Relaxed point defects in Sc2O3 (R-3c)

Each is one defect in a periodic cell, named by the atoms that it adds and removes. Nearby atoms may have rearranged, and its site needn't be the most stable one. Unless it was free, the lattice is the bulk crystal's, which may come from another functional.

One O vacancy (O47Sc32, charge +2), loosely relaxed in HSE06:
79
Lattice="-5.3327 -9.2364 0 -10.6653 0 0 -5.3327 -3.0788 -9.4811" pbc="T T T"
Sc -15.972 -9.217 -9.172
Sc -10.658 -9.232 -9.158
Sc -8.049 -4.627 -9.208
Sc -13.321 -4.617 -9.139
O -14.928 -10.76 -8.28
O -12.52 -9.416 -8.28
O -17.872 -9.324 -8.33
O -15.202 -7.522 -8.288
O -9.863 -7.529 -8.3
O -12.261 -6.165 -8.29
O -6.907 -6.082 -8.276
O -9.888 -4.775 -8.299
O -7.271 -2.923 -8.319
O -9.578 -10.8 -8.248
O -15.16 -4.736 -8.228
O -12.571 -2.895 -8.245
Sc -5.486 -3.075 -7.561
Sc -13.327 -7.705 -7.436
Sc -7.996 -7.582 -7.431
Sc -10.659 -3.084 -7.427
Sc -18.537 -10.558 -6.946
Sc -13.354 -10.761 -6.787
Sc -10.677 -6.167 -6.802
Sc -15.962 -6.148 -6.769
O -11.337 -11.007 -5.954
O -16.814 -10.925 -5.93
O -14.128 -9.092 -5.918
O -8.776 -9.053 -5.943
O -17.07 -7.679 -5.929
O -11.737 -7.712 -5.923
O -14.108 -6.339 -5.909
O -8.794 -6.299 -5.935
O -11.48 -4.466 -5.921
O -6.01 -4.386 -5.899
O -9.071 -3.077 -5.926
Sc -16.01 -9.224 -5.05
Sc -10.629 -9.243 -5.082
Sc -8.018 -4.629 -5.067
Sc -13.204 -4.833 -4.907
Sc -13.33 -7.809 -4.421
Sc -7.993 -7.686 -4.417
Sc -10.658 -3.07 -4.424
Sc -5.485 -3.079 -4.292
O -12.241 -9.309 -3.576
O -6.929 -9.227 -3.562
O -15.196 -7.863 -3.552
O -9.868 -7.87 -3.565
O -7.188 -5.975 -3.573
O -9.595 -4.631 -3.572
O -4.245 -4.591 -3.606
O -12.57 -3.26 -3.608
O -9.888 -1.378 -3.552
O -4.496 -1.419 -3.621
O -12.539 -6.066 -3.522
O -7.271 -3.231 -3.534
Sc -10.639 -6.174 -2.68
Sc -5.325 -6.159 -2.695
Sc -2.655 -1.538 -2.713
Sc -8.048 -1.527 -2.644
Sc -10.665 -9.251 -2.066
Sc -16.023 -9.231 -2.058
Sc -13.334 -4.599 -1.99
Sc -8.009 -4.617 -2.038
O -14.146 -9.396 -1.177
O -8.797 -9.395 -1.214
O -11.456 -7.555 -1.184
O -6.126 -7.536 -1.172
O -14.402 -6.156 -1.186
O -9.081 -6.156 -1.186
O -11.457 -4.757 -1.188
O -6.126 -4.776 -1.2
O -8.797 -2.917 -1.157
O -3.481 -2.917 -1.193
O -11.745 -1.541 -1.189
O -6.411 -1.535 -1.182
Sc -13.334 -7.712 -0.382
Sc -8.008 -7.695 -0.335
Sc -10.665 -3.063 -0.305
Sc -5.358 -3.082 -0.312

One O vacancy (O47Sc32, charge +1, atomic moments summing to 0.4 μB), relaxed in HSE06:
79
Lattice="-5.3327 -9.2364 0 -10.6653 0 0 -5.3327 -3.0788 -9.4811" pbc="T T T"
Sc -15.988 -9.229 -9.165
Sc -10.661 -9.234 -9.16
Sc -8.022 -4.623 -9.187
Sc -13.328 -4.615 -9.146
O -14.926 -10.768 -8.288
O -9.587 -10.788 -8.273
O -17.875 -9.374 -8.302
O -12.529 -9.406 -8.29
O -15.203 -7.531 -8.291
O -9.865 -7.533 -8.298
O -12.259 -6.161 -8.294
O -6.916 -6.123 -8.287
O -15.186 -4.759 -8.268
O -9.877 -4.777 -8.299
O -12.547 -2.906 -8.277
O -7.231 -2.921 -8.305
Sc -5.409 -3.077 -7.492
Sc -13.328 -7.701 -7.434
Sc -7.995 -7.643 -7.431
Sc -10.661 -3.084 -7.429
Sc -18.6 -10.673 -6.865
Sc -13.34 -10.767 -6.788
Sc -10.67 -6.164 -6.798
Sc -15.976 -6.148 -6.781
O -11.405 -10.971 -5.939
O -16.801 -10.929 -5.928
O -14.126 -9.082 -5.921
O -8.782 -9.067 -5.934
O -17.068 -7.684 -5.927
O -11.735 -7.706 -5.925
O -14.113 -6.325 -5.918
O -8.793 -6.309 -5.931
O -11.469 -4.462 -5.923
O -6.073 -4.42 -5.913
O -9.07 -3.077 -5.926
Sc -16.003 -9.227 -5.055
Sc -10.644 -9.243 -5.072
Sc -8.006 -4.623 -5.065
Sc -13.267 -4.718 -4.988
Sc -13.329 -7.748 -4.422
Sc -7.995 -7.69 -4.419
Sc -10.661 -3.071 -4.423
Sc -5.409 -3.077 -4.359
O -12.249 -9.268 -3.565
O -6.926 -9.23 -3.558
O -15.198 -7.858 -3.554
O -9.87 -7.86 -3.562
O -12.543 -6.017 -3.55
O -7.196 -5.986 -3.563
O -9.593 -4.623 -3.564
O -4.254 -4.603 -3.58
O -12.547 -3.249 -3.576
O -9.877 -1.377 -3.553
O -4.522 -1.395 -3.584
O -7.231 -3.234 -3.547
Sc -10.656 -6.163 -2.687
Sc -5.328 -6.157 -2.692
Sc -8.022 -1.531 -2.665
Sc -2.662 -1.539 -2.707
Sc -16.011 -9.233 -2.054
Sc -10.665 -9.241 -2.058
Sc -13.335 -4.607 -2.025
Sc -8.005 -4.617 -2.045
O -14.137 -9.397 -1.181
O -8.796 -9.395 -1.2
O -11.463 -7.542 -1.186
O -6.128 -7.535 -1.179
O -14.404 -6.156 -1.186
O -9.079 -6.156 -1.186
O -11.463 -4.77 -1.184
O -6.128 -4.777 -1.192
O -8.796 -2.917 -1.171
O -3.472 -2.915 -1.19
O -11.743 -1.54 -1.189
O -6.41 -1.535 -1.183
Sc -13.336 -7.705 -0.347
Sc -8.004 -7.695 -0.326
Sc -10.665 -3.072 -0.313
Sc -5.345 -3.079 -0.317

One O vacancy (O47Sc32), relaxed in HSE06:
79
Lattice="-5.3327 -9.2364 0 -10.6653 0 0 -5.3327 -3.0788 -9.4811" pbc="T T T"
Sc -15.995 -9.233 -9.164
Sc -10.66 -9.239 -9.161
Sc -8.002 -4.616 -9.173
Sc -13.33 -4.612 -9.145
O -14.93 -10.768 -8.293
O -9.586 -10.777 -8.285
O -17.871 -9.385 -8.304
O -12.53 -9.397 -8.295
O -15.199 -7.534 -8.294
O -9.865 -7.536 -8.296
O -12.257 -6.158 -8.294
O -6.921 -6.147 -8.296
O -15.202 -4.776 -8.298
O -9.869 -4.777 -8.299
O -12.528 -2.907 -8.296
O -7.22 -2.915 -8.298
Sc -13.328 -7.7 -7.429
Sc -7.992 -7.68 -7.431
Sc -10.661 -3.078 -7.428
Sc -5.34 -3.087 -7.44
Sc -13.326 -10.779 -6.794
Sc -18.646 -10.749 -6.802
Sc -10.662 -6.16 -6.794
Sc -15.984 -6.146 -6.788
O -16.795 -10.932 -5.924
O -11.451 -10.945 -5.921
O -14.124 -9.079 -5.924
O -8.785 -9.07 -5.927
O -17.063 -7.689 -5.927
O -11.731 -7.702 -5.926
O -14.117 -6.321 -5.925
O -8.791 -6.313 -5.927
O -11.462 -4.46 -5.927
O -6.119 -4.447 -5.93
O -9.07 -3.078 -5.926
Sc -15.994 -9.232 -5.058
Sc -10.652 -9.245 -5.065
Sc -13.314 -4.642 -5.051
Sc -7.993 -4.613 -5.058
Sc -13.325 -7.711 -4.421
Sc -7.996 -7.691 -4.423
Sc -10.661 -3.077 -4.424
Sc -5.34 -3.068 -4.411
O -12.254 -9.244 -3.555
O -6.924 -9.233 -3.558
O -15.198 -7.855 -3.556
O -9.866 -7.857 -3.558
O -7.198 -5.994 -3.557
O -9.597 -4.624 -3.557
O -4.254 -4.615 -3.567
O -12.528 -3.249 -3.556
O -7.221 -3.241 -3.555
O -9.869 -1.379 -3.553
O -4.538 -1.38 -3.554
O -12.539 -6.007 -3.547
Sc -10.663 -6.16 -2.687
Sc -5.327 -6.153 -2.691
Sc -8.003 -1.539 -2.679
Sc -2.664 -1.543 -2.706
Sc -16 -9.234 -2.053
Sc -10.664 -9.237 -2.052
Sc -13.331 -4.617 -2.051
Sc -8.001 -4.616 -2.053
O -14.131 -9.395 -1.18
O -8.792 -9.395 -1.192
O -11.461 -7.538 -1.185
O -6.128 -7.537 -1.182
O -14.406 -6.156 -1.185
O -9.073 -6.156 -1.185
O -11.462 -4.775 -1.185
O -6.128 -4.776 -1.188
O -8.792 -2.918 -1.178
O -3.466 -2.917 -1.191
O -11.739 -1.539 -1.191
O -6.406 -1.537 -1.181
Sc -13.332 -7.696 -0.32
Sc -8 -7.697 -0.319
Sc -10.664 -3.077 -0.32
Sc -5.334 -3.078 -0.318

One interstitial O atom (O37Sc24), relaxed in r2SCAN with the lattice free:
61
Lattice="2.6823 1.5388 -9.528 -5.3265 -3.1 -9.521 -10.6786 3.0784 9.5423" pbc="T T T"
Sc -2.653 -1.517 -16.926
Sc -2.68 -1.555 -13.94
O -4.563 -1.713 -13.106
O -7.204 0.146 -13.113
O -1.9 0.145 -13.071
Sc 0.003 -0.007 -12.252
Sc -5.348 -0.018 -12.231
O -6.117 -1.416 -10.708
O -9.071 -0.036 -10.737
O -3.753 0.015 -10.706
Sc -2.655 -1.524 -9.865
Sc -10.653 0.015 -9.283
Sc -5.335 -0.022 -9.198
Sc 0.017 0.018 -9.215
O -1.861 -0.129 -8.35
O -9.869 1.71 -8.368
O -4.554 1.74 -8.362
O -4.26 -1.529 -8.315
O -7.208 -0.159 -8.34
O 0.789 1.715 -8.325
Sc -8.026 1.532 -7.486
Sc -2.675 1.571 -7.483
Sc -8.029 -1.548 -6.837
Sc -2.67 -1.513 -6.833
O -8.839 0.161 -5.981
O -3.487 0.163 -5.967
O -1.087 1.55 -5.972
O -6.171 -1.712 -5.942
O -6.43 1.48 -5.943
O -11.746 1.643 -5.847
Sc -10.704 0 -5.107
Sc -5.337 -0.036 -5.064
Sc -0.021 0.008 -5.097
Sc -8.028 1.519 -4.454
Sc -2.678 1.545 -4.448
O -12.277 -0.033 -3.598
O -6.962 -0.008 -3.563
O -1.606 -0.007 -3.592
O -9.889 1.362 -3.58
O -4.548 1.361 -3.578
O -7.215 3.223 -3.592
Sc -5.351 3.069 -2.743
Sc -10.717 -0.017 -2.09
Sc -5.347 -0.004 -2.056
O -14.065 -0.109 -1.299
O -9.112 3.049 -1.259
O -8.861 -0.205 -1.205
O -3.471 -0.156 -1.198
O -11.471 1.688 -1.187
O -6.162 1.698 -1.216
Sc -8.066 1.469 -0.41
Sc -2.671 1.537 -0.324
O -7.479 3.316 0.578
O -4.272 1.549 1.158
O -9.574 1.553 1.206
O -6.758 2.896 1.797
Sc -8.066 1.468 2.783
O -6.171 1.347 3.625
O -11.469 1.385 3.555
O -8.82 3.229 3.594
Sc -10.678 3.073 7.469

One interstitial N atom (NO48Sc32, net moment 1 μB), relaxed in r2SCAN with the lattice free:
81
Lattice="5.3494 9.242 -0.0125 5.3423 -9.2379 -0.0164 -5.3213 -3.084 -9.5065" pbc="T T T"
Sc 0.018 -9.207 -9.249
Sc -2.634 -4.624 -9.23
Sc 2.7 -4.617 -9.208
Sc 0.022 -0.005 -9.21
O 1.116 -10.728 -8.385
O 0.82 -7.528 -8.353
O -1.571 -6.165 -8.358
O 3.77 -6.214 -8.421
O 3.5 -2.877 -8.427
O 3.513 -0.158 -8.365
O 0.85 1.693 -8.37
O 0.843 4.463 -8.408
O 0.827 -4.764 -8.34
O -1.871 -2.923 -8.338
O 1.092 -1.547 -8.345
O -1.852 -0.165 -8.337
Sc 5.407 -3.025 -7.646
Sc 2.69 -7.706 -7.481
Sc 0.007 -3.071 -7.467
Sc 2.722 1.52 -7.491
Sc 0.067 3.041 -6.934
Sc 0.012 -6.152 -6.839
Sc 2.689 -1.584 -6.844
Sc -2.668 -1.548 -6.831
N 4.164 -4.383 -6.435
O 1.866 -9.104 -5.977
O -0.81 -4.463 -5.964
O -0.822 -1.687 -5.965
O 4.577 -1.72 -5.988
O 1.895 0.142 -5.984
O -1.064 1.521 -6
O 4.293 1.543 -5.985
O 1.918 2.914 -5.999
O 1.534 6.102 -6.011
O 1.865 -6.335 -5.946
O 1.55 -3.046 -5.942
O 4.676 -5.015 -5.336
Sc 0.012 0.012 -5.121
Sc 5.347 0.013 -5.125
Sc 2.672 4.611 -5.1
Sc 2.592 -4.634 -5.004
Sc 2.664 -7.717 -4.459
Sc -0.026 -3.052 -4.456
Sc 2.675 1.54 -4.475
Sc 5.377 -3.02 -4.43
O 3.754 -9.243 -3.607
O 1.028 -4.582 -3.551
O 6.449 -4.572 -3.552
O 3.485 -3.237 -3.589
O 0.803 -1.363 -3.593
O 6.16 -1.373 -3.597
O 3.75 -0.007 -3.613
O 0.793 1.411 -3.615
O 6.136 1.378 -3.605
O 3.47 3.237 -3.6
O 3.46 6.024 -3.602
O 3.344 -6.08 -3.44
Sc 5.319 -6.132 -2.76
Sc 2.67 -1.538 -2.735
Sc 8.037 -1.521 -2.719
Sc 5.338 3.086 -2.725
Sc 0.011 0.023 -2.099
Sc 5.346 0.012 -2.093
Sc 2.665 4.632 -2.077
Sc 2.66 -4.627 -2.034
O 4.559 -7.529 -1.227
O 4.55 -4.753 -1.223
O 1.872 -2.905 -1.225
O 7.227 -2.899 -1.213
O 4.278 -1.531 -1.226
O 1.879 -0.139 -1.226
O 7.215 -0.148 -1.23
O 4.545 1.7 -1.22
O 1.592 3.09 -1.229
O 6.917 3.098 -1.189
O 4.542 4.46 -1.227
O 4.283 7.724 -1.222
Sc 2.675 1.559 -0.358
Sc 8.026 1.553 -0.377
Sc 5.346 6.166 -0.399
Sc 5.358 -3.058 -0.349

One interstitial Na atom (NaO48Sc32, net moment 1 μB), relaxed in r2SCAN with the lattice free:
81
Lattice="5.3334 9.2377 0 5.3334 -9.2378 0 0 6.1585 -9.5884" pbc="T T T"
Na 5.335 -3.081 -9.56
Sc 5.354 0.013 -9.257
Sc 2.671 4.594 -9.257
Sc 7.98 4.627 -9.257
Sc 5.335 9.236 -9.28
O 6.384 -1.552 -8.363
O 3.479 -0.165 -8.407
O 6.136 1.703 -8.401
O 3.745 3.072 -8.401
O 9.072 3.092 -8.407
O 0.801 4.484 -8.363
O 6.125 4.458 -8.401
O 3.454 6.307 -8.407
O 8.82 6.301 -8.363
O 6.401 7.694 -8.407
O 3.466 9.085 -8.407
O 6.139 10.93 -8.407
Sc 2.675 1.532 -7.524
Sc 8.004 1.546 -7.524
Sc 5.327 6.155 -7.524
Sc 5.335 -3.081 -7.141
Sc 5.335 3.078 -6.871
Sc 2.652 7.706 -6.892
Sc 8.002 7.678 -6.892
Sc 5.352 12.325 -6.892
O 7.185 0.163 -6.012
O 4.267 1.542 -5.996
O 1.886 2.934 -6.012
O 7.199 2.921 -5.996
O 4.539 4.771 -5.996
O 6.935 6.137 -6.012
O 4.545 7.531 -6.045
O 7.208 9.405 -6.045
O 4.253 10.774 -6.045
O 4.468 -1.677 -5.88
O 9.886 4.704 -5.88
O 1.651 6.206 -5.88
Sc 5.335 9.236 -5.273
Sc 5.334 0.004 -5.086
Sc 2.674 4.616 -5.086
Sc 7.998 4.614 -5.086
Sc 2.675 1.545 -4.506
Sc 7.993 1.541 -4.506
Sc 5.338 6.148 -4.506
Sc 5.335 -3.081 -4.386
O 9.06 -0.046 -3.698
O 0.768 1.414 -3.698
O 6.178 7.865 -3.698
O 3.732 0.025 -3.575
O 6.144 1.392 -3.591
O 3.471 3.221 -3.591
O 8.781 3.216 -3.575
O 6.391 4.621 -3.591
O 3.493 5.993 -3.575
O 6.429 -4.645 -3.545
O 3.433 -3.246 -3.545
O 6.143 -1.351 -3.545
Sc 5.322 -6.152 -2.707
Sc 8.002 -1.556 -2.707
Sc 2.682 -1.533 -2.707
Sc 5.335 3.078 -2.723
Sc 5.335 9.236 -2.398
Sc 5.349 0.002 -2.07
Sc 2.664 4.604 -2.07
Sc 7.992 4.627 -2.07
O 4.532 -4.786 -1.192
O 7.214 -2.924 -1.192
O 4.261 -1.532 -1.192
O 7.219 -0.153 -1.189
O 1.82 -0.143 -1.235
O 9.882 1.643 -1.235
O 4.539 1.698 -1.197
O 1.596 3.062 -1.189
O 6.928 3.078 -1.197
O 4.538 4.457 -1.198
O 7.191 6.324 -1.189
O 4.304 7.733 -1.235
Sc 5.335 -3.081 -0.325
Sc 2.688 1.534 -0.331
Sc 7.995 1.558 -0.331
Sc 5.322 6.142 -0.332

One interstitial B atom (BO48Sc32, net moment 1 μB), relaxed in r2SCAN with the lattice free:
81
Lattice="10.7237 0.0595 0.0079 5.3105 -9.2569 0.0567 5.3378 -3.012 -9.436" pbc="T T T"
Sc 10.681 -9.161 -9.137
Sc 16.072 -9.202 -9.079
Sc 13.177 -4.785 -9.051
Sc 8.015 -4.533 -9.114
O 14.189 -3.078 -8.361
O 11.502 -7.453 -8.252
O 17.144 -10.74 -8.216
O 11.802 -10.613 -8.176
O 8.81 -9.438 -8.229
O 14.219 -9.34 -8.189
O 16.858 -7.493 -8.213
O 9.057 -6.128 -8.25
O 14.439 -6.136 -8.184
O 6.214 -4.836 -8.171
O 11.38 -4.716 -8.218
O 8.831 -2.84 -8.242
Sc 8.015 -7.673 -7.375
Sc 5.462 -3.008 -7.439
Sc 10.705 -2.975 -7.368
Sc 13.36 -7.676 -7.336
Sc 13.372 -10.717 -6.683
Sc 18.696 -10.674 -6.701
Sc 10.672 -6.105 -6.728
Sc 16.052 -6.083 -6.68
O 9.866 -10.908 -5.889
O 9.605 -7.674 -5.887
O 7.224 -6.295 -5.856
O 12.552 -6.247 -5.882
O 9.902 -4.385 -5.863
O 15.273 -4.359 -5.893
O 6.994 -3.014 -5.906
O 12.327 -2.987 -5.918
O 15.241 -10.867 -5.811
O 12.573 -9.017 -5.826
O 17.918 -9.016 -5.846
O 14.97 -7.641 -5.821
Sc 10.681 -9.207 -5.012
Sc 8.028 -4.562 -5.022
Sc 13.386 -4.535 -5.047
Sc 16.045 -9.169 -4.929
Sc 8.018 -7.659 -4.359
Sc 5.325 -3.028 -4.43
Sc 10.706 -2.999 -4.36
Sc 13.36 -7.625 -4.341
O 14.178 -5.887 -3.577
O 3.453 -3.196 -3.562
O 6.166 -1.332 -3.565
O 9.07 -9.23 -3.516
O 6.151 -7.801 -3.52
O 11.475 -7.821 -3.503
O 8.831 -5.951 -3.518
O 11.776 -4.554 -3.527
O 6.453 -4.518 -3.545
O 8.861 -3.153 -3.468
O 11.485 -1.293 -3.49
O 14.414 -9.155 -3.411
Sc 5.339 -6.073 -2.73
Sc 10.711 -6.108 -2.652
Sc 2.647 -1.498 -2.686
Sc 7.987 -1.447 -2.669
Sc 10.639 -9.222 -1.993
Sc 8.037 -4.596 -2.019
Sc 13.372 -4.558 -2.044
Sc 16.062 -9.011 -1.908
O 15.207 -7.178 -1.3
O 6.963 -6.135 -1.163
O 12.309 -6.121 -1.185
O 4.523 -4.691 -1.21
O 7.179 -2.923 -1.169
O 12.572 -2.852 -1.166
O 4.261 -1.521 -1.192
O 7.259 -9.364 -1.128
O 12.478 -9.442 -1.112
O 9.897 -7.506 -1.138
O 9.909 -4.742 -1.137
O 9.575 -1.466 -0.897
Sc 13.414 -7.701 -0.362
Sc 8.03 -7.666 -0.253
Sc 5.258 -3.081 -0.33
Sc 10.771 -3.121 -0.219
B 9.744 -0.259 -0.053

One interstitial S atom (O48SSc32), relaxed in r2SCAN with the lattice free:
81
Lattice="5.3811 9.2665 -0.0739 5.3619 -9.2552 0.0495 -5.3527 -3.029 -9.4887" pbc="T T T"
Sc -0.067 0.152 -9.286
Sc -2.661 -4.598 -9.166
Sc 0.048 -9.207 -9.13
Sc 2.686 -4.535 -9.14
S 0.995 -2.138 -9.013
O 3.432 -0.161 -8.444
O -1.914 -0.092 -8.371
O 0.823 1.767 -8.374
O 0.858 4.501 -8.353
O 0.817 -7.558 -8.267
O -1.608 -6.157 -8.281
O 3.773 -6.106 -8.304
O -1.921 -2.904 -8.252
O 3.644 -2.914 -8.333
O 1.075 -10.751 -8.25
O 0.819 -4.889 -8.217
O 0.6 -1.141 -7.685
Sc 2.685 1.563 -7.487
Sc 2.707 -7.66 -7.428
Sc 5.425 -3.054 -7.448
Sc -0.142 -3.201 -7.221
Sc 2.713 -1.563 -6.889
Sc 0.024 -6.224 -6.763
Sc -2.701 -1.505 -6.789
Sc 0.021 3.109 -6.845
O 4.548 -1.676 -5.95
O -1.044 1.528 -5.991
O 4.31 1.524 -5.988
O 1.893 2.944 -5.984
O 1.62 6.218 -5.96
O 1.871 -9.063 -5.896
O 1.91 -6.324 -5.898
O 4.583 -4.459 -5.916
O 1.607 -3.074 -5.935
O 1.965 0.181 -5.932
O -0.799 -4.548 -5.828
O -0.947 -1.788 -5.744
Sc 0.05 -0.029 -5.158
Sc 2.692 -4.606 -5.067
Sc 5.383 0.008 -5.087
Sc 2.677 4.642 -5.092
Sc 2.702 1.544 -4.465
Sc 2.706 -7.719 -4.416
Sc 5.374 -3.064 -4.433
Sc -0.014 -3.077 -4.316
O 1.103 -4.615 -3.559
O 3.504 -3.234 -3.558
O 0.854 -1.375 -3.585
O 6.17 -1.357 -3.569
O 3.793 0.013 -3.569
O 0.824 1.379 -3.634
O 6.199 1.409 -3.594
O 3.476 3.28 -3.627
O 3.499 6.006 -3.562
O 3.776 -9.241 -3.513
O 3.508 -6.028 -3.521
O 6.451 -4.596 -3.545
Sc 5.366 3.118 -2.796
Sc 5.409 -6.164 -2.7
Sc 2.729 -1.523 -2.699
Sc 8.06 -1.525 -2.724
Sc 2.699 -4.583 -2.063
Sc 0.051 -0.045 -2.122
Sc 5.345 0.055 -2.069
Sc 2.692 4.651 -2.077
O 4.413 1.817 -1.369
O 7.312 -0.126 -1.283
O 6.983 3.151 -1.309
O 4.582 4.538 -1.251
O 4.313 7.735 -1.272
O 4.748 -7.568 -1.206
O 4.549 -4.814 -1.154
O 1.878 -2.904 -1.196
O 7.244 -2.895 -1.172
O 4.32 -1.531 -1.178
O 1.904 -0.175 -1.204
O 1.615 3.119 -1.204
Sc 8.261 1.702 -0.664
Sc 5.383 6.234 -0.374
Sc 5.379 -3.091 -0.288
Sc 2.658 1.545 -0.346
